Relaxed structures: Im-3m Ta(110) on Fm-3m KCl(100)

15 cells of Ta(110) on 6 of KCl(100), with [1-1-5] along [011]; the film is strained by +3.8% and −2.2% in the plane and −0.9% along its normal. The learned potential PET-MAD placed the film on the substrate, for up to three pairs of terminations. DFT then relaxed up to 6 Å on each side of the interface, with the rest of the substrate held and the rest of the film rigid, and the same atoms of each slab alone.

The interface (Cl36K36Ta75), relaxed in r2SCAN+rVV10:
147
Lattice="-8.8252 0 0 -4.4126 -13.2377 0 0 0 40.96" pbc="T T F"
Cl -8.828 -13.236 6.56
Cl -4.415 -13.236 6.56
K -11.033 -11.03 6.586
K -6.62 -11.03 6.586
Cl -8.828 -8.823 6.56
Cl -4.415 -8.823 6.56
K -6.62 -6.617 6.586
K -2.207 -6.617 6.586
Cl -8.828 -4.411 6.56
Cl -4.415 -4.411 6.56
K -6.62 -2.204 6.586
K -2.207 -2.204 6.586
K -13.23 -13.233 9.678
K -8.818 -13.233 9.678
Cl -11.029 -11.028 9.678
Cl -6.617 -11.028 9.678
K -8.818 -8.82 9.678
K -4.405 -8.82 9.678
Cl -11.029 -6.616 9.678
Cl -6.617 -6.616 9.678
K -8.818 -4.407 9.678
K -4.405 -4.407 9.678
Cl -6.617 -2.203 9.678
Cl -2.204 -2.203 9.678
K -11.031 -11.031 12.802
K -6.619 -11.031 12.802
Cl -8.825 -8.825 12.802
Cl -4.413 -8.825 12.802
K -6.619 -6.619 12.802
K -2.206 -6.619 12.802
Cl -8.825 -4.413 12.802
Cl -4.413 -4.413 12.802
K -6.619 -2.206 12.802
K -2.206 -2.206 12.802
Cl -4.413 0 12.802
Cl 0 0 12.802
Cl -11.031 -11.031 15.923
Cl -6.619 -11.031 15.923
K -8.825 -8.825 15.923
K -4.413 -8.825 15.923
Cl -6.619 -6.619 15.923
Cl -2.206 -6.619 15.923
K -8.825 -4.413 15.923
K -4.413 -4.413 15.923
Cl -6.619 -2.206 15.923
Cl -2.206 -2.206 15.923
K -4.413 0 15.923
K 0 0 15.923
K -11.059 -11.056 18.949
Cl -4.474 -13.215 18.993
Cl -8.879 -4.519 19.041
Cl -4.435 -4.469 19.021
K -6.679 -2.23 18.958
K -2.226 -2.231 18.964
Cl -4.44 -0.018 18.986
K -6.691 -11.072 19.082
Cl -4.5 -8.851 19.074
Cl -8.827 -8.801 19.082
K -2.276 -6.669 19.098
K -6.632 -6.613 19.093
Cl -11.079 -11.045 21.902
Cl -6.727 -2.334 21.907
Cl -2.209 -2.164 21.917
K -4.409 -4.284 22.135
K -8.815 -0.071 22.126
K -4.58 -0.134 22.105
K -4.495 -9.024 22.186
K -9.02 -8.806 22.189
K -8.923 -4.404 22.171
Cl -2.451 -6.734 22.575
Cl -6.493 -6.612 22.625
Cl -6.95 -11.026 22.678
Ta -7.469 -10.88 25.293
Ta -6.11 -6.379 25.265
Ta -2.754 -7.321 25.356
Ta -10.739 -9.955 25.532
Ta -9.85 -12.609 25.615
Ta -4.252 -11.734 25.64
Ta -5.131 -8.998 25.647
Ta -8.413 -8.263 25.648
Ta -9.25 -5.478 25.641
Ta -3.692 -4.654 25.628
Ta -6.909 -3.756 25.564
Ta -1.326 -2.851 25.561
Ta -4.568 -2 25.601
Ta -7.819 -1.12 25.596
Ta -2.218 -0.248 25.576
Ta -5.89 -11.254 27.735
Ta -9.102 -10.381 27.724
Ta -4.425 -6.869 27.667
Ta -7.643 -5.99 27.747
Ta -8.219 -13.025 27.793
Ta -11.466 -12.145 27.807
Ta -3.503 -9.489 27.781
Ta -6.771 -8.622 27.789
Ta -10.025 -7.743 27.765
Ta -2.066 -5.107 27.796
Ta -5.318 -4.232 27.786
Ta -8.538 -3.341 27.777
Ta -2.95 -2.453 27.776
Ta -6.183 -1.573 27.787
Ta -0.603 -0.679 27.799
Ta -9.856 -12.597 30.098
Ta -4.267 -11.715 30.098
Ta -7.503 -10.832 30.098
Ta -10.739 -9.95 30.098
Ta -5.149 -9.067 30.098
Ta -8.385 -8.185 30.098
Ta -2.796 -7.302 30.098
Ta -6.032 -6.42 30.098
Ta -9.268 -5.537 30.098
Ta -3.679 -4.655 30.098
Ta -6.915 -3.772 30.098
Ta -1.325 -2.89 30.098
Ta -4.561 -2.007 30.098
Ta -7.797 -1.125 30.098
Ta -2.208 -0.242 30.098
Ta -8.238 -13.035 32.443
Ta -11.474 -12.152 32.443
Ta -5.885 -11.27 32.443
Ta -9.12 -10.387 32.443
Ta -3.531 -9.505 32.443
Ta -6.767 -8.622 32.443
Ta -10.003 -7.74 32.443
Ta -4.414 -6.857 32.443
Ta -7.649 -5.974 32.443
Ta -2.06 -5.092 32.443
Ta -5.296 -4.209 32.443
Ta -8.532 -3.327 32.443
Ta -2.943 -2.444 32.443
Ta -6.179 -1.562 32.443
Ta -0.589 -0.679 32.443
Ta -9.857 -12.591 34.624
Ta -4.268 -11.709 34.624
Ta -7.504 -10.826 34.624
Ta -10.74 -9.944 34.624
Ta -5.151 -9.061 34.624
Ta -8.386 -8.179 34.624
Ta -2.797 -7.296 34.624
Ta -6.033 -6.414 34.624
Ta -9.269 -5.531 34.624
Ta -3.68 -4.649 34.624
Ta -6.916 -3.766 34.624
Ta -1.326 -2.884 34.624
Ta -4.562 -2.001 34.624
Ta -7.798 -1.119 34.624
Ta -2.209 -0.236 34.624

The strained slab of Im-3m Ta(110) alone (Ta75), relaxed in r2SCAN+rVV10:
75
Lattice="-8.8252 0 0 -4.4126 -13.2377 0 0 0 22.4" pbc="T T F"
Ta -9.936 -12.638 6.66
Ta -4.347 -11.756 6.66
Ta -7.583 -10.873 6.66
Ta -10.819 -9.991 6.66
Ta -5.229 -9.108 6.66
Ta -8.465 -8.226 6.66
Ta -2.876 -7.343 6.66
Ta -6.112 -6.461 6.66
Ta -9.348 -5.578 6.66
Ta -3.758 -4.696 6.66
Ta -6.994 -3.813 6.66
Ta -1.405 -2.931 6.66
Ta -4.641 -2.048 6.66
Ta -7.877 -1.166 6.66
Ta -2.288 -0.283 6.66
Ta -8.318 -13.081 8.873
Ta -11.554 -12.198 8.873
Ta -5.965 -11.316 8.873
Ta -9.201 -10.433 8.873
Ta -3.612 -9.551 8.873
Ta -6.848 -8.668 8.873
Ta -10.083 -7.786 8.873
Ta -4.494 -6.903 8.873
Ta -7.73 -6.021 8.873
Ta -2.141 -5.138 8.873
Ta -5.377 -4.255 8.873
Ta -8.613 -3.373 8.873
Ta -3.023 -2.49 8.873
Ta -6.259 -1.608 8.873
Ta -0.67 -0.725 8.873
Ta -9.936 -12.641 11.197
Ta -4.347 -11.759 11.197
Ta -7.583 -10.876 11.197
Ta -10.819 -9.994 11.197
Ta -5.229 -9.111 11.197
Ta -8.465 -8.229 11.197
Ta -2.876 -7.346 11.197
Ta -6.112 -6.464 11.197
Ta -9.348 -5.581 11.197
Ta -3.759 -4.699 11.197
Ta -6.994 -3.816 11.197
Ta -1.405 -2.934 11.197
Ta -4.641 -2.051 11.197
Ta -7.877 -1.169 11.197
Ta -2.288 -0.286 11.197
Ta -8.318 -13.079 13.542
Ta -11.554 -12.196 13.542
Ta -5.965 -11.313 13.542
Ta -9.2 -10.431 13.542
Ta -3.611 -9.549 13.542
Ta -6.847 -8.666 13.542
Ta -10.083 -7.784 13.542
Ta -4.494 -6.901 13.542
Ta -7.729 -6.018 13.542
Ta -2.14 -5.136 13.542
Ta -5.376 -4.253 13.542
Ta -8.612 -3.371 13.542
Ta -3.023 -2.488 13.542
Ta -6.259 -1.606 13.542
Ta -0.669 -0.723 13.542
Ta -9.937 -12.635 15.722
Ta -4.348 -11.753 15.722
Ta -7.584 -10.87 15.722
Ta -10.82 -9.988 15.722
Ta -5.231 -9.105 15.722
Ta -8.467 -8.223 15.722
Ta -2.877 -7.34 15.722
Ta -6.113 -6.458 15.722
Ta -9.349 -5.575 15.722
Ta -3.76 -4.693 15.722
Ta -6.996 -3.81 15.722
Ta -1.406 -2.928 15.722
Ta -4.642 -2.045 15.722
Ta -7.878 -1.163 15.722
Ta -2.289 -0.28 15.722
